Relaxed point defects in Gd2Mo3O12 (Pba2)

Each is one defect in a periodic cell, named by the atoms that it adds and removes. Nearby atoms may have rearranged, and its site needn't be the most stable one. Unless it was free, the lattice is the bulk crystal's, which may come from another functional.

One interstitial H atom (Gd8HMo12O48, net moment 1 μB), relaxed in r2SCAN with the lattice free:
69
Lattice="-0.0102 -10.4034 0.036 -10.4598 -10.4136 0.0562 0.0011 -20.77 -10.6426" pbc="T T T"
Gd -5.28 -34.413 -10.565
Gd -5.22 -27.95 -10.57
Gd -0.087 -22.725 -10.611
Gd -10.423 -39.635 -10.541
O -6.47 -32.39 -10.383
O -4.024 -29.968 -10.351
O -1.283 -24.728 -10.449
O -9.243 -37.598 -10.348
O -1.613 -27.616 -10.177
O -6.594 -36.426 -10.066
O -9.136 -31.256 -10.082
O -3.899 -25.921 -10.07
O -8.897 -34.736 -9.95
O -1.359 -31.102 -10.026
O -6.875 -29.537 -9.977
O -3.631 -32.825 -9.932
Mo -7.412 -31.155 -9.564
Mo -2.159 -26.025 -9.644
Mo -8.314 -36.342 -9.544
Mo -3.088 -31.204 -9.527
O -10.327 -29.139 -8.28
O -5.38 -23.959 -8.276
O -0.153 -22.764 -8.277
O -5.149 -27.988 -8.237
O -1.978 -25.855 -7.91
O -7.291 -31.414 -7.835
O -8.401 -26.194 -7.848
O -3.205 -20.53 -7.84
Mo -10.313 -29.034 -6.527
Mo -5.113 -28.115 -6.49
Mo -5.35 -23.831 -6.529
Mo -0.132 -22.902 -6.529
O -0.039 -16.903 -6.08
O -8.728 -29.554 -5.974
O -10.398 -24.639 -6.035
O -5.181 -22.109 -6.043
O -5.293 -19.428 -6.022
O -3.512 -17.194 -5.987
O -4.013 -24.769 -5.874
O -6.917 -24.359 -5.938
O -1.701 -22.389 -5.933
O -1.151 -19.583 -5.913
O -6.41 -27.161 -5.787
O -9.261 -21.974 -5.832
Gd -1.949 -15.504 -5.562
Gd -8.479 -26.049 -5.512
Gd -7.195 -20.855 -5.523
Gd -3.252 -20.681 -5.49
O -3.181 -19.356 -3.76
O -8.568 -17.077 -3.782
O -1.744 -16.855 -3.761
O -1.877 -14.056 -3.775
O -3.523 -11.731 -3.754
O -8.676 -24.693 -3.699
O -7.174 -22.266 -3.73
O -7.044 -19.491 -3.704
Mo -7.938 -23.461 -2.686
Mo -7.817 -18.26 -2.716
Mo -2.563 -18.014 -2.711
Mo -2.697 -12.893 -2.737
H -1.57 -9.827 -2.006
O -1.415 -8.893 -1.775
O -9.184 -22.721 -1.678
O -9.041 -19.011 -1.688
O -6.614 -17.494 -1.686
O -6.725 -13.808 -1.675
O -3.87 -13.704 -1.699
O -1.541 -12.004 -1.715
O -3.808 -17.38 -1.636

One interstitial O atom (Gd8Mo12O49), relaxed in r2SCAN with the lattice free:
69
Lattice="-0.0217 -10.4049 0.021 -10.5119 -10.4269 0.0251 -0.0392 -20.7889 -10.6544" pbc="T T T"
Gd -10.474 -39.635 -10.605
Gd -5.341 -34.43 -10.605
Gd -5.241 -27.95 -10.622
Gd -0.109 -22.73 -10.612
O -9.308 -37.585 -10.449
O -6.522 -32.41 -10.385
O -4.069 -29.973 -10.39
O -1.283 -24.759 -10.423
O -6.658 -36.438 -10.102
O -3.664 -32.838 -10.055
O -9.189 -31.281 -10.094
O -1.395 -31.087 -10.11
O -6.921 -29.537 -10.085
O -3.934 -25.943 -10.123
O -1.627 -27.622 -10.009
O -8.969 -34.744 -9.899
Mo -8.381 -36.371 -9.581
Mo -3.121 -31.23 -9.61
Mo -7.458 -31.139 -9.611
Mo -2.208 -26.015 -9.613
O -10.283 -29.134 -8.316
O -5.187 -28.033 -8.284
O -5.354 -24.003 -8.295
O -0.275 -22.68 -8.246
O -7.301 -31.304 -7.874
O -8.458 -26.314 -7.885
O -2.097 -25.749 -7.882
O -3.232 -20.641 -7.894
Mo -10.43 -29.051 -6.571
Mo -5.139 -28.164 -6.538
Mo -5.421 -23.891 -6.549
Mo -0.098 -22.951 -6.533
O -10.383 -24.689 -6.144
O -2.091 -22.906 -6.105
O -5.26 -19.483 -6.058
O -1.32 -19.528 -6.07
O -0.073 -16.909 -6.067
O -7.009 -24.423 -6.032
O -9.124 -22.157 -6.043
O -5.245 -22.169 -6.047
O -3.548 -17.191 -6.024
O -8.938 -29.686 -5.886
O -6.471 -27.26 -5.828
O -4.156 -24.865 -5.825
Gd -3.282 -20.813 -5.557
Gd -2.017 -15.482 -5.572
Gd -8.519 -26.126 -5.544
Gd -7.208 -20.844 -5.548
O -1.195 -11.717 -5.196
O -8.713 -24.726 -3.754
O -7.259 -22.268 -3.771
O -3.284 -19.361 -3.811
O -8.618 -17.118 -3.785
O -1.858 -16.887 -3.778
O -1.915 -14.127 -3.765
O -7 -19.474 -3.749
O -3.554 -11.753 -3.734
Mo -2.56 -18.14 -2.765
Mo -7.993 -23.487 -2.732
Mo -7.801 -18.276 -2.738
Mo -2.716 -12.937 -2.737
O -1.278 -8.455 -1.785
O -9.238 -22.769 -1.71
O -8.966 -19.073 -1.685
O -6.6 -17.459 -1.742
O -3.775 -17.432 -1.704
O -6.755 -13.809 -1.707
O -3.909 -13.747 -1.724
O -1.544 -12.141 -1.684

One interstitial N atom (Gd8Mo12NO48, net moment 1 μB), relaxed in r2SCAN with the lattice free:
69
Lattice="0.0358 -10.4383 0.0451 -10.4061 -10.4022 0.0469 0.0736 -20.831 -10.6168" pbc="T T T"
Gd -10.249 -39.727 -10.493
Gd -5.215 -34.517 -10.546
Gd -5.04 -28.02 -10.542
Gd -0.023 -22.824 -10.534
O -3.928 -30.113 -10.322
O -9.136 -37.65 -10.156
O -6.332 -32.436 -10.212
O -1.117 -24.896 -10.204
O -8.701 -34.765 -10.056
O -6.748 -29.547 -10.097
O -1.564 -27.781 -10.118
O -6.455 -36.538 -10.001
O -3.519 -33.001 -10.027
O -9.004 -31.3 -10.02
O -1.259 -31.244 -10.005
O -3.794 -25.986 -10.004
Mo -2.996 -31.387 -9.555
Mo -8.172 -36.342 -9.492
Mo -7.279 -31.123 -9.529
Mo -2.068 -26.205 -9.524
O -10.12 -29.249 -8.204
O -4.866 -28.114 -8.197
O -5.562 -24.012 -8.242
O -0.143 -22.873 -8.194
O -3.193 -20.814 -7.865
O -7.152 -31.118 -7.783
O -1.909 -26.242 -7.78
O -8.319 -25.9 -7.788
O -3.13 -23.447 -6.697
Mo -5.199 -23.814 -6.554
Mo -5.125 -28.218 -6.46
Mo 0.031 -18.731 -6.522
Mo -10.265 -33.413 -6.419
O -6.726 -27.614 -6.053
N -3.456 -24.604 -6.129
O -8.646 -22.5 -6.114
O -1.607 -19.211 -6.118
O -10.207 -27.412 -5.966
O -5.317 -22.12 -5.951
O -5.087 -19.492 -5.979
O -0.043 -14.296 -5.995
O -3.897 -16.877 -5.678
O -9.164 -30.096 -5.648
O -6.36 -24.749 -5.621
O -0.994 -21.974 -5.615
Gd -8.358 -25.97 -5.468
Gd -3.157 -20.973 -5.548
Gd -7.146 -20.754 -5.48
Gd -1.814 -15.838 -5.472
O -3.363 -12.038 -3.862
O -6.958 -19.284 -3.754
O -8.625 -24.506 -3.743
O -3.239 -19.653 -3.703
O -1.647 -17.28 -3.724
O -8.456 -16.862 -3.682
O -1.876 -14.457 -3.676
O -7.122 -22.081 -3.634
Mo -7.872 -23.342 -2.661
Mo -7.707 -18.107 -2.684
Mo -2.653 -13.186 -2.731
Mo -2.511 -7.996 -2.728
O -8.905 -18.89 -1.651
O -6.462 -17.388 -1.67
O -3.923 -13.886 -1.731
O -6.715 -13.707 -1.682
O -1.498 -12.396 -1.66
O -1.315 -8.764 -1.692
O -3.699 -7.167 -1.719
O -9.111 -22.631 -1.636

One interstitial S atom (Gd8Mo12O48S), relaxed in r2SCAN with the lattice free:
69
Lattice="-0.0026 -10.3605 -0.0782 -10.4374 -10.3633 -0.0209 0.0525 -20.7984 -10.9399" pbc="T T T"
Gd -5.217 -34.38 -10.981
Gd 0.051 -29.16 -10.945
O -3.961 -29.969 -10.818
O -9.186 -37.52 -10.747
O -6.354 -32.353 -10.683
O -1.174 -24.785 -10.729
O -9.05 -31.207 -10.573
O -1.292 -31.084 -10.468
O -3.832 -25.914 -10.486
O -6.504 -36.379 -10.384
O -8.767 -34.65 -10.415
O -3.541 -32.825 -10.384
O -6.786 -29.482 -10.317
O -1.589 -27.627 -10.274
Mo -8.245 -36.265 -9.956
Mo -3.021 -31.195 -9.982
Mo -7.355 -31.107 -9.966
Mo -2.133 -25.999 -9.899
O -4.905 -28.009 -8.699
O -10.237 -29.166 -8.558
O -5.236 -24.018 -8.55
O -0.082 -22.833 -8.635
O -7.337 -31.363 -8.232
O -2.052 -25.7 -8.171
O -3.157 -20.555 -8.177
O -8.429 -26.118 -8.148
Mo -4.99 -28.099 -6.952
Mo -0.114 -22.937 -6.886
Mo -10.253 -29.036 -6.81
Mo -5.3 -23.855 -6.811
O -6.297 -27.095 -6.356
O -5.128 -22.119 -6.363
O -5.244 -19.445 -6.351
O -10.336 -24.643 -6.28
O -6.909 -24.319 -6.273
O -1.712 -22.445 -6.34
O -0.013 -16.96 -6.274
O -8.666 -29.536 -6.241
O -3.421 -17.241 -6.248
O -4.016 -24.789 -6.06
O -9.267 -21.955 -6.147
O -1.121 -19.637 -6.121
Gd -8.385 -26.069 -5.822
Gd -7.161 -20.895 -5.848
Gd -3.211 -20.71 -5.836
Gd -1.923 -15.508 -5.731
O -7.208 -22.32 -4.101
O -3.256 -19.287 -4.054
O -8.199 -17.261 -4.117
O -3.445 -11.71 -3.959
O -8.584 -24.809 -3.923
O -6.831 -19.552 -3.943
O -1.765 -16.87 -3.919
O -1.888 -14.096 -3.923
Mo -7.939 -23.47 -2.975
Mo -2.583 -18.092 -2.95
Mo -2.706 -12.91 -2.904
Mo -7.656 -18.206 -2.718
S -6.144 -20.03 -2.428
O -9.225 -22.721 -2.032
O -3.853 -17.327 -1.987
O -9.08 -18.753 -1.88
O -3.943 -13.66 -1.898
O -6.733 -13.724 -1.772
O -1.56 -12.112 -1.83
O -1.419 -8.468 -1.771
O -6.793 -17.045 -1.728
Gd -5.189 -7.126 -0.069
Gd -0.07 -1.95 -0.041

One interstitial Al atom (AlGd8Mo12O48, net moment 3 μB), relaxed in r2SCAN with the lattice free:
69
Lattice="0.0275 -10.3084 0.0186 -10.4275 -10.281 0.081 0.1177 -20.5982 -10.6788" pbc="T T T"
Gd -10.185 -39.291 -10.56
O -0.919 -24.613 -10.636
O -6.26 -32.012 -10.483
Gd -4.992 -27.671 -10.548
O -9.159 -37.174 -10.354
O -3.877 -29.713 -10.413
O -1.194 -30.873 -10.249
O -6.437 -36.127 -10.147
O -3.476 -32.546 -9.953
O -8.924 -30.957 -10.031
O -1.511 -27.598 -10.032
O -3.77 -25.598 -10.004
O -8.616 -34.332 -9.915
Mo -1.848 -25.887 -9.869
O -6.655 -29.196 -9.776
Mo -8.131 -35.983 -9.559
Mo -2.884 -30.929 -9.619
Mo -7.198 -30.857 -9.545
O -0.164 -22.619 -8.386
O -5.134 -24.029 -8.337
O -10.298 -29.036 -8.232
O -4.862 -27.111 -8.159
Al -4.065 -25.486 -8.151
O -2.251 -25.557 -8.024
O -7.065 -31.302 -7.858
O -8.24 -25.979 -7.855
O -2.959 -20.3 -7.919
Mo -0.126 -22.717 -6.629
Mo -10.202 -28.823 -6.499
Mo -5.414 -23.63 -6.489
Mo -5.021 -17.465 -6.388
O -4.161 -25.098 -6.327
O -0.001 -16.801 -6.161
O -5.276 -19.278 -6.106
O 0.013 -14.135 -6.146
O -8.567 -29.234 -6.004
O -7.035 -24.075 -6.037
O -1.679 -22.15 -6.046
O -4.96 -21.967 -6.039
O -3.254 -17.417 -5.995
O -9.243 -21.737 -5.927
O -1.001 -19.465 -5.74
Gd -1.956 -15.498 -5.662
O -6.393 -26.951 -5.63
Gd -7.101 -20.647 -5.56
Gd -3.187 -20.318 -5.576
Gd -8.437 -25.876 -5.491
O -2.196 -13.953 -4.029
O -7.018 -22.12 -3.821
O -8.687 -24.438 -3.731
O -6.971 -19.336 -3.711
O -3.324 -18.997 -3.675
O -8.519 -16.926 -3.652
O -1.69 -16.656 -3.714
O -3.37 -11.385 -3.74
Mo -2.71 -12.744 -2.852
Mo -7.864 -23.235 -2.747
Mo -7.655 -18.104 -2.666
Mo -2.434 -17.867 -2.673
O -3.942 -13.434 -1.788
O -1.377 -12.191 -1.843
O -1.187 -8.396 -1.802
O -9.017 -22.391 -1.718
O -6.363 -17.371 -1.703
O -6.736 -13.743 -1.716
O -8.767 -18.878 -1.543
O -3.549 -6.769 -1.535
Gd -5.284 -13.452 0.002
Gd -0.019 -1.947 -0.032

One interstitial C atom (CGd8Mo12O48), relaxed in r2SCAN with the lattice free:
69
Lattice="10.4196 -0.0539 -0.0034 -10.3655 -10.4647 0.035 -20.8359 0.1408 -10.6777" pbc="T T T"
Gd -15.6 -3.213 -10.621
O -27.11 -9.283 -10.469
Gd -20.827 -8.372 -10.538
O -14.434 -1.107 -10.302
O -24.359 -8.672 -10.214
O -21.872 -6.255 -10.234
O -24.595 -5.183 -10.163
O -22.38 -3.377 -10.173
O -29.858 -10.256 -10.122
O -16.816 -5.193 -10.109
O -17.301 -1.647 -10.116
O -11.758 0.052 -10.14
O -18.863 -7.341 -9.825
Mo -17.755 0.002 -9.693
Mo -23.86 -10.242 -9.617
Mo -22.904 -4.961 -9.615
Mo -18.507 -5.615 -9.527
O -10.119 -2.105 -8.447
O -15.808 -7.292 -8.323
O -15.374 -3.155 -8.301
O -21.156 -8.36 -8.227
O -17.526 -10.359 -7.928
O -23.996 -10.196 -7.874
O -18.889 -5.125 -7.867
O -12.428 -5 -7.868
Mo -10.409 -2.123 -6.706
Mo -15.584 -7.343 -6.581
Mo -15.611 -2.974 -6.571
Mo -20.803 -8.205 -6.515
O -11.989 -1.466 -6.318
O -19.189 -8.79 -6.162
O -14.002 -6.715 -6.153
O -10.373 -3.808 -6.08
O -6.778 -3.616 -6.116
O -5.145 -1.28 -6.149
O -15.625 -9.049 -6.004
O -10.454 -6.521 -6.048
O -9.133 -1.203 -5.925
O -16.879 -6.421 -5.838
O -14.332 -3.846 -5.74
Gd -13.599 -10.394 -5.557
O -11.606 -9.169 -5.644
Gd -8.444 -5.182 -5.569
Gd -7.172 0.048 -5.626
Gd -12.361 -5.132 -5.549
O -6.93 -1.414 -3.881
O -3.347 -1.399 -3.878
O -7.162 -9.123 -3.774
O -13.765 -9.019 -3.756
O -12.274 -6.562 -3.787
O -8.583 -6.627 -3.818
O -1.771 -3.774 -3.769
O -8.559 -3.742 -3.799
Mo -7.872 -7.856 -2.773
Mo -2.579 -2.554 -2.794
Mo -7.755 -2.533 -2.801
Mo -13.025 -7.774 -2.749
O -3.862 -7.056 -1.792
O -1.38 -1.701 -1.821
O 1.523 -1.694 -1.788
O -9.122 -8.529 -1.74
O -1.432 -8.539 -1.651
O -6.66 -7.12 -1.728
O -6.587 -3.33 -1.748
O -3.758 -3.302 -1.719
O 0.659 -4.155 -0.949
C 1.292 -4.765 -0.162
Gd 0.009 -1.824 -0.069
Gd -5.212 -7.271 0.016

One interstitial B atom (BGd8Mo12O48, net moment 1 μB), relaxed in r2SCAN with the lattice free:
69
Lattice="0.0251 -10.4136 0.001 -10.4398 -10.3885 0.0066 0.0565 -20.8274 -10.8025" pbc="T T T"
Gd -10.318 -39.669 -10.756
Gd -5.056 -27.973 -10.756
O -9.111 -37.617 -10.627
O -6.358 -32.435 -10.631
O -3.92 -30.023 -10.55
O -1.127 -24.841 -10.568
O -6.465 -36.461 -10.33
O -8.745 -34.737 -10.295
O -9.028 -31.312 -10.325
O -1.255 -31.169 -10.299
O -6.763 -29.574 -10.314
O -3.797 -25.947 -10.275
O -3.517 -32.898 -10.233
O -1.545 -27.714 -10.223
Mo -8.191 -36.338 -9.837
Mo -2.976 -31.288 -9.776
Mo -7.299 -31.181 -9.842
Mo -2.07 -26.096 -9.777
O -10.134 -29.189 -8.474
O -5.064 -28.027 -8.462
O -5.314 -23.981 -8.509
O -0.17 -22.847 -8.516
O -7.164 -31.379 -8.103
O -8.337 -26.083 -8.096
O -1.936 -25.939 -8.042
O -3.111 -20.67 -8.044
Mo -5.176 -23.91 -6.762
Mo -0.09 -22.904 -6.766
Mo -10.327 -29.079 -6.726
Mo -5.079 -28.16 -6.708
O -10.387 -27.283 -6.185
O -3.714 -24.684 -6.212
O -10.384 -24.585 -6.212
O -5.148 -22.197 -6.217
O -9.174 -21.948 -6.184
O -5.227 -19.542 -6.197
O -6.606 -24.674 -6.072
O -1.592 -22.296 -6.122
O -8.572 -29.44 -5.954
O -1.264 -19.473 -5.957
O -6.835 -27.759 -5.938
O -3.712 -17.072 -5.871
Gd -8.51 -25.964 -5.77
Gd -7.093 -20.898 -5.78
Gd -3.255 -20.696 -5.666
Gd -1.872 -15.649 -5.669
B -7.726 -18.195 -5.127
O -7.043 -19.123 -4.189
O -8.442 -17.289 -4.191
O -8.57 -24.704 -3.873
O -7.146 -22.187 -3.914
O -1.874 -14.156 -3.931
O -3.413 -11.746 -3.892
O -3.291 -19.36 -3.817
O -1.711 -16.959 -3.804
Mo -7.86 -23.433 -2.873
Mo -2.651 -12.97 -2.883
Mo -2.486 -18.174 -2.794
Mo -7.732 -18.202 -2.635
O -9.105 -22.718 -1.862
O -3.867 -13.741 -1.862
O -6.476 -17.351 -1.774
O -6.673 -13.731 -1.82
O -1.467 -12.216 -1.812
O -1.284 -8.531 -1.79
O -8.928 -19.094 -1.733
O -3.663 -17.41 -1.722
Gd -5.22 -13.633 -0.043
Gd -0.067 -1.965 -0.046
